Relaxed structures from a DFT study of a Si vacancy near the interface of SiO2 on Si0.75Ge0.25(001) strained to Si

They can include metastable forms and reference structures, such as a clean host or a free molecule. Learned potentials proposed many of the starting structures, and made any amorphous part.

A periodic cell (Ge20H6O69Si112, charge -4), relaxed in r2SCAN:
207
Lattice="10.8886 0 0 0 10.8886 0 0.5327 0.1803 30.2467" pbc="T T T"
O 2.595 8.406 0.157
O 8.369 2.7 0.28
Si 3.86 9.368 0.649
Si 4.323 4.262 0.733
Si 9.568 8.837 0.736
Si 1.333 1.272 0.79
Si 7.327 1.522 0.804
Si 7.577 7.364 0.778
Si 1.187 7.687 0.808
Si 9.462 3.797 0.896
Si 2.646 5.626 1.901
Si 5.606 8.2 1.878
Si 8.488 10.717 2.045
Si 5.693 2.788 2.072
Si 8.398 5.546 2.057
Si 2.808 10.879 2.091
Si 0.083 2.622 2.212
Si 9.872 7.001 3.226
Si 1.426 9.228 3.153
Si 4.225 1.412 3.331
Si 4.239 6.794 3.264
Si 1.52 4.112 3.357
Si 7.049 4.134 3.407
Si 6.92 9.53 3.351
Si 9.662 1.235 3.518
Si 2.888 2.758 4.719
Ge 5.562 5.427 4.736
Ge 0.101 5.48 4.717
Si 8.335 8.122 4.654
Si 2.916 8.189 4.653
Ge 0.194 10.666 4.714
Ge 5.563 10.9 4.745
Si 8.357 2.725 4.785
Ge 1.529 1.315 6.091
Ge 1.575 6.815 6.114
Ge 6.975 6.836 6.139
Si 9.625 9.444 6.141
Si 4.207 9.496 6.131
Ge 6.963 1.389 6.175
Si 4.212 4.067 6.159
Si 9.702 4.065 6.162
Si 0.15 2.686 7.513
Si 5.567 2.741 7.545
Si 2.888 5.426 7.544
Si 8.326 5.408 7.515
Si 0.134 8.138 7.503
Si 5.569 8.18 7.531
Si 2.88 10.854 7.517
Si 8.331 10.852 7.528
Si 4.204 1.366 8.87
Si 9.657 1.361 8.893
Si 1.534 4.029 8.875
Si 6.976 4.063 8.893
Si 4.216 6.823 8.906
Si 9.674 6.781 8.87
Si 1.504 9.492 8.863
Si 6.952 9.515 8.893
Ge 11.02 5.373 10.249
Si 8.32 8.141 10.21
Si 2.893 2.714 10.26
Si 8.321 2.723 10.266
Ge 5.578 5.411 10.274
Si 2.857 8.185 10.254
Ge 11.001 10.827 10.268
Ge 5.546 10.892 10.261
Si 9.606 9.447 11.645
Ge 1.534 1.348 11.669
Ge 6.918 1.408 11.712
Si 4.223 4.04 11.683
Si 9.662 4.041 11.687
Ge 1.532 6.774 11.674
Ge 6.985 6.817 11.69
Si 4.16 9.555 11.665
Si 11.024 2.699 13.024
Si 10.929 8.088 12.993
Si 5.536 8.219 12.974
Si 8.243 10.781 12.975
Si 5.513 2.765 13.148
Si 2.922 5.383 13.055
Si 8.339 5.397 13.074
Si 2.861 10.867 13.117
Si 9.608 1.261 14.24
Si 1.417 9.406 14.304
Si 1.562 4.016 14.384
Si 4.253 6.867 14.355
Si 6.871 9.501 14.406
Si 4.16 1.413 14.536
Si 6.971 4.106 14.481
Si 9.631 6.788 14.475
Si 10.868 10.705 15.557
Si 8.364 2.62 15.668
Si 2.792 8.133 15.686
Ge 11.078 5.38 15.773
Ge 5.748 5.707 15.816
Si 8.252 8.193 15.774
Si 3.011 2.949 15.916
Ge 5.558 10.899 15.872
O 1.036 0.81 16.348
Si 10.058 3.596 16.947
Si 7.279 1.141 17.121
Si 4.184 4.582 17.056
Si 1.789 6.543 17.094
Si 3.944 9.592 17.079
Si 9.383 9.73 17.057
Si 0.79 1.992 17.418
O 2.303 2.594 17.435
Ge 6.909 7.156 17.486
O 3.006 5.582 17.652
O 8.342 10.88 17.65
H 3.025 10.502 17.821
H 9.63 3.959 18.314
O 6.792 1.997 18.448
O 4.991 3.968 18.351
O 1.074 7.178 18.433
O 9.96 8.951 18.407
Si 5.323 8.547 18.596
O 11.207 1.268 18.803
Si 6.297 3.393 19.09
Si 10.601 7.657 19.141
O 7.524 4.461 19.195
O 9.559 6.404 19.221
Si 7.967 6.029 19.378
O 5.922 9.834 19.479
O 4.724 7.541 19.781
Si 10.895 1.255 20.367
O 5.815 3.1 20.602
O 11.011 8.137 20.646
O 9.3 1.19 20.722
O 4.615 0.788 21.029
O 0.629 2.596 21.002
O 7.72 6.337 20.99
Si 5.615 10.409 20.956
O 0.661 10.782 20.979
O 3.227 2.966 21.277
Si 4.538 7.683 21.378
Si 4.695 2.345 21.468
Si 10.89 9.434 21.594
O 7.003 10.916 21.599
O 1.571 4.969 21.678
Si 8.565 0.27 21.845
O 3.015 7.278 21.754
O 4.904 9.212 21.803
Si 1.763 3.351 21.854
O 9.31 9.719 21.859
O 5.493 6.695 22.223
Si 6.994 6.136 22.424
Si 2.308 6.087 22.587
O 6.948 4.577 22.89
O 5.194 2.533 23.003
O 0.736 9.162 23
O 8.74 0.991 23.275
O 1.537 2.854 23.374
O 3.447 5.268 23.392
O 7.677 6.984 23.631
O 1.299 6.707 23.679
Si 6.172 3.516 23.847
H 1.948 3.305 24.12
Si 0.625 8.083 24.194
O 9.982 7.766 24.507
Si 8.117 1.257 24.738
O 7.2 2.591 24.673
O 5.292 4.349 24.92
Si 3.9 5.162 24.936
Si 8.544 7.247 24.98
O 7.223 10.846 25.156
O 1.339 8.655 25.499
O 2.697 4.324 25.627
O 4.085 6.636 25.55
O 9.36 1.538 25.725
O 8.685 5.854 25.796
O 7.931 8.416 25.927
O 5.427 8.902 25.933
H 2.842 10.618 25.985
Si 6.869 9.624 26.18
O 0.715 2.859 26.512
Si 2.136 9.505 26.632
Si 4.543 7.734 26.66
Si 10.122 2.313 26.935
Si 1.996 3.736 26.978
O 9.256 3.649 27.256
Si 8.93 5.243 27.294
O 3.23 8.464 27.255
O 3.078 2.751 27.652
O 5.24 4.265 27.69
O 1.099 10.095 27.703
O 6.87 10.282 27.652
O 5.4 6.934 27.773
O 1.64 4.99 27.916
O 5.333 1.555 28.033
O 10.149 6.08 27.957
O 10.286 1.211 28.102
O 7.553 5.426 28.097
Si 4.538 2.934 28.334
Si 5.978 5.544 28.402
Si 6.108 0.312 28.772
Si 11.028 10.814 28.812
Si 0.538 5.686 28.919
O 10.002 9.722 29.402
O 5.045 10.257 29.53
H 7.799 7.309 29.589
O 7.222 0.98 29.711
O 1.196 6.931 29.675
O 4.403 3.257 29.899
O 10.889 4.495 29.857
O 1.013 0.45 30.041
O 5.701 5.492 29.986
H 2.459 2.415 30.109

A periodic cell (Ge20H6O69Si112, charge -2), relaxed in r2SCAN:
207
Lattice="10.8886 0 0 0 10.8886 0 0.5327 0.1803 30.2467" pbc="T T T"
O 8.318 2.567 0.331
O 3.271 7.731 0.463
Si 1.353 1.103 0.726
Si 4.17 4.481 0.713
Si 9.339 8.927 0.693
Si 4.106 9.125 0.749
Si 7.187 1.491 0.839
Si 9.471 3.631 0.839
Si 7.552 7.292 0.802
Si 0.347 7.461 1.387
Si 2.791 6.375 1.476
Si 5.517 2.807 2.01
Si 8.352 5.385 1.967
Si 2.817 10.676 2.006
Si 0.242 2.617 2.143
Si 5.801 8.201 2.08
Si 8.437 10.756 2.074
Si 1.749 4.17 3.154
Si 9.851 6.682 3.233
Si 1.399 9.2 3.186
Si 4.185 1.296 3.284
Si 4.277 6.829 3.294
Si 9.756 1.248 3.434
Si 6.98 4.041 3.358
Si 7.054 9.534 3.477
Si 2.865 2.7 4.644
Si 8.381 2.679 4.712
Ge 0.253 5.293 4.666
Ge 5.549 5.369 4.705
Si 8.465 8.08 4.659
Si 2.916 8.162 4.672
Ge 0.208 10.673 4.711
Ge 5.573 10.87 4.751
Ge 1.553 1.292 6.08
Ge 6.996 1.36 6.139
Si 4.213 3.984 6.112
Si 9.725 4.011 6.11
Ge 1.586 6.753 6.087
Ge 7.011 6.77 6.071
Si 4.21 9.476 6.129
Si 9.701 9.41 6.154
Si 0.161 2.642 7.491
Si 5.604 2.708 7.515
Si 2.91 5.37 7.506
Si 8.357 5.367 7.471
Si 0.19 8.088 7.506
Si 5.606 8.133 7.475
Si 2.893 10.837 7.513
Si 8.346 10.812 7.5
Si 4.231 1.342 8.848
Si 1.543 3.995 8.85
Si 9.693 6.741 8.844
Si 9.677 1.311 8.877
Si 6.999 4.036 8.868
Si 4.251 6.771 8.864
Si 1.538 9.458 8.866
Si 6.961 9.474 8.86
Si 2.918 2.694 10.248
Ge 11.039 5.344 10.235
Si 8.337 8.109 10.195
Ge 5.564 10.855 10.24
Si 8.339 2.69 10.263
Ge 5.614 5.391 10.26
Si 2.901 8.142 10.251
Ge 11.037 10.806 10.264
Ge 1.542 6.743 11.648
Si 9.63 9.43 11.622
Ge 1.563 1.327 11.658
Ge 6.922 1.369 11.681
Si 4.248 4.032 11.67
Si 9.685 4.019 11.681
Ge 7.004 6.791 11.677
Si 4.199 9.522 11.664
Si 11.067 2.678 13.031
Si 10.965 8.064 12.99
Si 5.582 8.196 12.989
Si 8.255 10.78 12.972
Si 5.561 2.744 13.141
Si 2.939 5.393 13.054
Si 8.36 5.391 13.08
Si 2.885 10.862 13.119
Si 9.628 1.255 14.241
Si 1.435 9.4 14.308
Si 1.575 4.025 14.396
Si 4.28 6.856 14.369
Si 6.899 9.494 14.421
Si 4.202 1.391 14.546
Si 6.992 4.104 14.491
Si 9.661 6.77 14.487
Si 10.906 10.719 15.584
Si 8.386 2.619 15.69
Si 2.812 8.128 15.705
Ge 11.11 5.388 15.804
Ge 5.78 5.71 15.845
Si 8.273 8.179 15.81
Si 3.038 2.945 15.936
Ge 5.601 10.896 15.896
O 1.068 0.842 16.339
Si 10.081 3.602 16.965
Si 4.214 4.577 17.082
Si 1.815 6.549 17.137
Si 3.966 9.6 17.079
Si 9.417 9.725 17.085
Si 7.311 1.144 17.156
Si 0.813 1.996 17.446
O 2.325 2.601 17.441
Ge 6.925 7.164 17.526
O 3.032 5.578 17.662
O 8.38 10.882 17.658
H 3.037 10.53 17.781
H 9.641 3.978 18.323
O 5.021 3.957 18.359
O 9.999 8.945 18.414
O 6.819 1.999 18.466
O 1.093 7.172 18.466
Si 5.32 8.567 18.624
O 11.207 1.25 18.796
Si 6.32 3.392 19.126
O 7.544 4.465 19.193
O 9.571 6.414 19.245
Si 10.623 7.661 19.187
Si 7.986 6.026 19.425
O 5.908 9.863 19.477
O 4.699 7.559 19.777
Si 10.902 1.268 20.375
O 5.83 3.107 20.627
O 9.307 1.211 20.718
O 11.014 8.161 20.678
O 4.611 0.812 21.036
O 0.651 2.62 20.957
O 7.707 6.329 21.015
Si 5.607 10.432 20.97
O 0.674 10.799 20.982
O 3.233 3.006 21.271
Si 4.507 7.698 21.385
Si 4.689 2.368 21.494
Si 10.897 9.467 21.627
O 7.007 10.928 21.582
O 1.547 4.997 21.656
Si 1.761 3.383 21.842
O 2.983 7.303 21.752
O 4.894 9.224 21.795
Si 8.562 0.305 21.855
O 9.319 9.76 21.88
O 5.459 6.692 22.201
Si 6.957 6.152 22.453
Si 2.265 6.113 22.587
O 6.908 4.604 22.941
O 5.174 2.551 23.026
O 0.746 9.204 23.028
O 8.702 1.058 23.267
O 1.516 2.871 23.352
O 3.39 5.282 23.396
O 7.62 7.042 23.631
O 1.242 6.731 23.664
Si 6.126 3.541 23.898
H 1.874 3.335 24.117
Si 0.586 8.107 24.206
O 9.927 7.834 24.48
Si 8.085 1.283 24.745
O 7.157 2.614 24.72
Si 3.832 5.205 24.948
O 5.213 4.366 24.95
Si 8.504 7.293 24.976
O 7.198 10.853 25.122
O 4.032 6.698 25.51
O 1.285 8.643 25.535
O 9.342 1.537 25.725
O 2.607 4.437 25.675
O 8.676 5.876 25.745
O 7.882 8.44 25.948
O 5.378 8.921 25.948
H 2.752 10.641 26.012
Si 6.816 9.656 26.167
O 0.622 2.99 26.57
Si 4.486 7.752 26.662
Si 2.075 9.509 26.657
Si 10.058 2.345 26.945
Si 1.918 3.85 27.034
O 9.113 3.635 27.229
Si 8.866 5.243 27.24
O 3.184 8.488 27.285
O 6.774 10.381 27.609
O 2.989 2.817 27.65
O 5.238 4.193 27.742
O 5.299 6.895 27.761
O 1.042 10.073 27.753
O 10.081 6.044 27.946
O 1.612 5.097 28.026
O 7.498 5.497 28.021
O 10.258 1.229 28.105
O 5.122 1.531 28.326
Si 4.393 2.978 28.44
Si 5.94 5.528 28.376
Si 6.018 0.259 28.834
Si 10.928 10.8 28.81
Si 11.266 5.612 28.996
O 9.86 9.706 29.355
H 7.687 7.316 29.63
O 5.104 10.041 29.579
O 10.752 4.247 29.694
O 7.17 0.877 29.764
H 2.575 1.98 29.895
O 4.09 3.506 29.934
O 5.779 5.475 29.975
O 0.816 0.337 30.147
O 0.707 6.755 30.067

A periodic cell (Ge20H6O69Si112, charge +2), relaxed in r2SCAN:
207
Lattice="10.8886 0 0 0 10.8886 0 0.5327 0.1803 30.2467" pbc="T T T"
O 2.314 8.585 0.01
O 8.375 2.737 0.24
Si 9.295 9.05 0.514
Si 3.716 9.39 0.547
Si 4.45 4.076 0.639
Si 7.321 1.548 0.728
Si 7.53 7.345 0.681
Si 1.257 1.257 0.78
Si 9.478 3.846 0.809
Si 5.534 8.192 1.768
Si 2.95 5.267 2
Si 8.483 5.628 2.015
Si 8.44 10.772 2.021
Si 5.746 2.724 2.079
Si 2.665 10.795 2.091
Si 0.067 2.66 2.177
Si 4.253 6.771 3.219
Si 4.184 1.355 3.312
Si 6.868 9.528 3.273
Si 1.524 4.056 3.37
Si 7.081 4.176 3.377
Si 9.93 7.028 3.389
Si 1.295 9.261 3.419
Si 9.653 1.266 3.49
Si 2.915 2.713 4.75
Ge 5.598 5.431 4.74
Si 2.893 8.104 4.684
Si 8.326 8.215 4.665
Ge 5.548 10.875 4.73
Si 8.345 2.737 4.772
Ge 0.179 5.459 4.773
Ge 0.125 10.764 4.837
Ge 1.541 1.347 6.146
Ge 6.94 1.392 6.144
Si 4.224 4.078 6.143
Ge 6.996 6.842 6.122
Si 4.189 9.489 6.111
Si 9.688 4.064 6.159
Ge 1.586 6.795 6.189
Si 9.582 9.493 6.206
Si 0.145 2.709 7.542
Si 5.576 2.74 7.546
Si 8.336 5.421 7.52
Si 5.578 8.189 7.515
Si 11.013 8.153 7.528
Si 2.882 10.839 7.534
Si 2.91 5.415 7.581
Si 8.289 10.893 7.568
Si 4.203 1.371 8.864
Si 9.65 1.374 8.914
Si 1.538 4.035 8.897
Si 6.973 4.079 8.891
Si 4.245 6.823 8.909
Si 9.673 6.787 8.882
Si 1.492 9.502 8.884
Si 6.923 9.532 8.901
Si 8.308 8.155 10.227
Si 2.9 2.717 10.288
Si 8.32 2.745 10.304
Ge 5.602 5.434 10.303
Ge 11.023 5.389 10.274
Si 2.871 8.19 10.28
Ge 5.538 10.903 10.286
Ge 11.014 10.86 10.299
Si 9.611 9.47 11.642
Ge 1.548 1.36 11.692
Ge 6.909 1.414 11.706
Si 4.241 4.058 11.694
Si 9.674 4.06 11.714
Ge 1.535 6.779 11.674
Ge 6.998 6.826 11.71
Si 4.174 9.562 11.69
Si 10.946 8.095 13.011
Si 5.572 8.234 13.011
Si 8.242 10.82 12.996
Si 11.054 2.713 13.067
Si 2.929 5.42 13.077
Si 8.354 5.428 13.116
Si 5.557 2.781 13.174
Si 2.869 10.896 13.154
Si 9.621 1.283 14.265
Si 1.425 9.424 14.319
Si 1.569 4.053 14.422
Si 4.281 6.878 14.375
Si 6.899 9.528 14.439
Si 6.996 4.13 14.521
Si 9.663 6.793 14.519
Si 4.204 1.417 14.565
Si 10.909 10.745 15.61
Si 8.394 2.645 15.724
Si 2.805 8.144 15.698
Ge 11.105 5.401 15.846
Si 8.287 8.221 15.824
Ge 5.787 5.746 15.852
Ge 5.596 10.918 15.916
Si 3.047 2.973 15.954
O 1.085 0.887 16.311
Si 10.098 3.601 17.014
Si 4.224 4.607 17.094
Si 1.825 6.577 17.149
Si 3.949 9.614 17.068
Si 9.434 9.754 17.129
Si 7.313 1.161 17.178
O 2.349 2.618 17.45
Si 0.844 1.992 17.476
Ge 6.94 7.192 17.514
O 3.043 5.607 17.659
O 8.382 10.902 17.672
H 3.018 10.541 17.768
O 5.04 3.984 18.351
H 9.659 3.982 18.368
O 6.822 2.02 18.472
O 1.126 7.226 18.465
O 10.018 8.979 18.45
Si 5.305 8.575 18.604
O 0.396 1.195 18.809
Si 6.339 3.422 19.124
O 7.565 4.493 19.16
O 9.61 6.432 19.202
Si 10.656 7.685 19.207
Si 8.027 6.047 19.379
O 5.86 9.895 19.427
O 4.702 7.555 19.746
Si 10.942 1.242 20.388
O 5.851 3.142 20.621
O 9.335 1.168 20.669
O 11.065 8.148 20.705
O 0.656 2.624 20.942
O 7.736 6.393 20.949
Si 5.585 10.448 20.932
O 4.613 0.844 21.032
O 0.701 10.791 21.055
O 3.249 3.058 21.234
Si 4.518 7.703 21.356
Si 4.697 2.403 21.471
O 7.011 10.903 21.509
O 1.532 5.002 21.741
O 2.998 7.298 21.74
Si 10.912 9.447 21.662
Si 8.565 0.252 21.774
Si 1.772 3.378 21.828
O 4.881 9.236 21.758
O 9.319 9.708 21.844
O 5.492 6.707 22.166
Si 6.995 6.17 22.376
Si 2.322 6.115 22.609
O 7.005 4.611 22.84
O 5.193 2.603 23.006
O 0.692 9.174 23.109
O 8.687 0.981 23.202
O 1.573 2.801 23.324
O 3.501 5.289 23.354
O 7.661 7.057 23.564
Si 6.227 3.562 23.807
O 1.415 6.761 23.79
H 2.048 3.209 24.053
Si 0.61 8.069 24.274
O 7.223 2.606 24.649
O 9.993 7.649 24.581
Si 8.076 1.235 24.656
O 5.409 4.444 24.898
Si 3.978 5.172 24.877
Si 8.495 7.225 24.933
O 7.186 10.846 25.156
O 9.367 1.451 25.614
O 2.836 4.258 25.571
O 4.071 6.632 25.557
O 8.519 5.781 25.695
O 1.2 8.683 25.672
O 7.902 8.391 25.912
O 5.39 8.908 25.971
Si 6.855 9.61 26.155
O 0.746 2.884 26.255
H 2.458 10.719 26.519
Si 10.189 2.298 26.687
Si 4.562 7.694 26.657
Si 2.02 3.694 26.828
Si 2.044 9.355 26.849
O 9.294 3.57 27.146
Si 8.845 5.137 27.138
O 3.238 8.385 27.329
O 2.989 2.691 27.653
O 5.135 4.231 27.656
O 6.858 10.233 27.665
O 10.569 1.17 27.823
O 1.591 4.939 27.766
O 10.049 6.019 27.794
O 5.415 6.892 27.787
O 5.302 1.511 27.918
O 7.525 5.262 28.049
Si 4.483 2.864 28.251
Si 5.96 5.461 28.334
O 1.088 9.582 28.295
Si 6.074 0.309 28.702
Si 11.35 5.642 28.674
Si 10.897 10.874 28.814
O 1.11 7.003 29.286
O 9.615 10.016 29.273
H 7.853 7.175 29.504
O 4.958 10.324 29.518
O 7.149 1.011 29.687
O 10.911 4.593 29.814
O 4.435 3.101 29.857
O 5.752 5.373 29.95
Si 1.277 8.497 29.874
H 2.486 2.247 30.034
O 0.772 0.479 30.129

A periodic cell (Ge20H6O69Si112), relaxed in r2SCAN:
207
Lattice="10.8886 0 0 0 10.8886 0 0.5327 0.1803 30.2467" pbc="T T T"
O 8.306 2.609 0.222
O 2.323 8.368 0.39
Si 9.367 9.033 0.589
Si 3.692 9.303 0.628
Si 1.305 1.291 0.72
Si 4.502 4.077 0.658
Si 7.521 7.378 0.689
Si 7.251 1.463 0.778
Si 9.391 3.711 0.826
Si 0.711 8.018 0.973
Si 5.542 8.165 1.806
Si 8.345 5.502 1.934
Si 2.82 0.059 2.026
Si 8.4 10.719 2.039
Si 5.755 2.717 2.123
Si 3.011 5.163 2.1
Si 10.896 2.542 2.173
Si 9.915 6.819 3.08
Si 1.484 9.338 3.125
Si 4.28 6.744 3.248
Si 4.254 1.366 3.337
Si 6.88 9.458 3.306
Si 1.481 3.95 3.359
Si 7.069 4.126 3.395
Si 9.622 1.181 3.51
Si 8.402 8.071 4.533
Si 2.894 8.125 4.603
Ge 0.131 5.409 4.682
Ge 0.174 10.633 4.708
Ge 5.574 10.83 4.738
Si 2.918 2.664 4.751
Si 8.354 2.688 4.778
Ge 5.597 5.37 4.761
Ge 1.511 1.262 6.086
Ge 6.947 1.354 6.147
Si 9.704 4.026 6.136
Ge 1.558 6.778 6.073
Ge 7.025 6.814 6.079
Si 4.189 9.445 6.089
Si 9.612 9.391 6.098
Si 4.203 4.037 6.152
Si 0.154 2.652 7.498
Si 5.57 2.698 7.533
Si 2.878 5.411 7.519
Si 8.334 5.375 7.487
Si 5.591 8.143 7.475
Si 11.015 8.099 7.474
Si 2.876 10.802 7.498
Si 8.325 10.818 7.489
Si 4.191 1.331 8.844
Si 9.673 6.747 8.847
Si 1.486 9.457 8.845
Si 9.653 1.319 8.867
Si 1.53 4.009 8.853
Si 6.969 4.043 8.869
Si 4.233 6.791 8.869
Si 6.94 9.491 8.856
Si 2.895 2.695 10.248
Ge 11.019 5.351 10.237
Si 8.314 8.119 10.191
Si 2.868 8.156 10.24
Ge 5.543 10.862 10.241
Si 8.318 2.696 10.26
Ge 5.59 5.399 10.263
Ge 11.013 10.818 10.259
Ge 1.525 6.751 11.645
Si 9.609 9.439 11.617
Ge 1.54 1.332 11.657
Ge 6.9 1.379 11.678
Si 4.23 4.032 11.669
Si 9.664 4.025 11.678
Ge 6.986 6.799 11.673
Si 4.171 9.529 11.657
Si 11.047 2.684 13.029
Si 2.924 5.399 13.049
Si 10.95 8.075 12.986
Si 5.562 8.203 12.98
Si 8.233 10.786 12.966
Si 5.544 2.751 13.143
Si 8.343 5.399 13.075
Si 2.868 10.871 13.116
Si 9.609 1.26 14.232
Si 1.426 9.406 14.306
Si 1.561 4.031 14.389
Si 4.272 6.859 14.363
Si 6.88 9.501 14.416
Si 4.187 1.393 14.548
Si 6.977 4.113 14.487
Si 9.648 6.78 14.478
Si 10.895 10.728 15.578
Si 8.373 2.627 15.68
Si 2.812 8.136 15.698
Ge 11.098 5.398 15.791
Ge 5.774 5.72 15.843
Si 8.263 8.189 15.798
Si 3.026 2.953 15.935
Ge 5.584 10.897 15.9
O 1.052 0.867 16.313
Si 10.065 3.617 16.95
Si 4.209 4.58 17.081
Si 1.812 6.555 17.119
Si 3.96 9.595 17.096
Si 9.409 9.734 17.08
Si 7.3 1.154 17.152
Si 0.792 2.01 17.433
O 2.307 2.613 17.431
Ge 6.931 7.17 17.519
O 3.026 5.584 17.644
O 8.368 10.889 17.642
H 3.019 10.529 17.775
H 9.617 3.997 18.302
O 5.019 3.965 18.353
O 1.092 7.188 18.436
O 9.989 8.948 18.399
O 6.816 2.012 18.456
Si 5.337 8.569 18.639
O 11.163 1.264 18.771
Si 6.319 3.402 19.126
O 7.541 4.477 19.188
O 9.581 6.414 19.22
Si 10.625 7.666 19.17
Si 7.999 6.031 19.421
O 5.927 9.869 19.478
O 4.761 7.542 19.794
Si 10.902 1.277 20.361
O 5.835 3.115 20.624
O 11.03 8.162 20.654
O 9.318 1.222 20.751
O 0.667 2.627 20.925
O 0.692 10.805 20.936
O 4.64 0.809 21.045
O 7.737 6.348 21.01
Si 5.636 10.43 20.98
O 3.247 2.991 21.28
Si 4.558 7.69 21.404
Si 4.707 2.364 21.498
O 1.579 4.993 21.635
Si 10.932 9.475 21.596
O 7.035 10.916 21.602
Si 1.771 3.378 21.825
O 3.032 7.289 21.75
O 4.927 9.221 21.804
Si 8.589 0.295 21.879
O 9.359 9.758 21.886
O 5.514 6.704 22.245
Si 7.013 6.146 22.457
Si 2.295 6.104 22.569
O 6.965 4.587 22.908
O 5.201 2.557 23.029
O 0.82 9.214 22.977
O 8.725 1.012 23.313
O 1.496 2.875 23.336
O 3.409 5.269 23.398
O 1.265 6.726 23.639
O 7.704 6.985 23.662
Si 6.172 3.545 23.874
H 1.89 3.321 24.091
Si 0.651 8.127 24.156
O 9.989 7.903 24.462
O 7.186 2.624 24.724
Si 8.134 1.315 24.781
O 5.286 4.402 24.928
Si 3.91 5.242 24.926
Si 8.6 7.307 24.977
O 7.281 10.904 25.283
O 4.13 6.739 25.47
O 1.382 8.655 25.473
O 9.402 1.665 25.726
O 2.727 4.505 25.744
O 8.854 5.943 25.825
O 7.949 8.429 25.958
O 5.446 8.941 25.99
H 2.842 10.66 26
Si 6.899 9.636 26.227
O 0.713 3.088 26.549
Si 2.143 9.52 26.603
Si 4.535 7.765 26.654
Si 10.148 2.456 26.923
Si 2.005 3.918 27.063
O 9.247 3.741 27.33
Si 8.969 5.34 27.326
O 3.224 8.49 27.273
O 3.033 2.852 27.721
O 5.315 4.171 27.695
O 1.063 10.077 27.671
O 6.863 10.205 27.748
O 5.293 6.879 27.793
O 5.222 1.428 27.974
O 7.544 5.54 28.043
O 10.371 1.343 28.082
O 1.68 5.148 28.082
O 10.131 6.155 28.137
Si 4.542 2.865 28.288
Si 5.975 5.514 28.349
Si 11.032 10.895 28.719
Si 5.973 0.207 28.768
Si 11.399 5.723 29.083
O 9.887 9.898 29.305
H 7.763 7.308 29.509
O 4.871 10.131 29.489
O 6.993 0.9 29.81
O 4.517 3.084 29.894
O 10.895 4.394 29.863
O 1.047 0.414 29.993
O 5.757 5.399 29.964
H 2.417 2.497 30.1
O 0.999 6.88 30.112
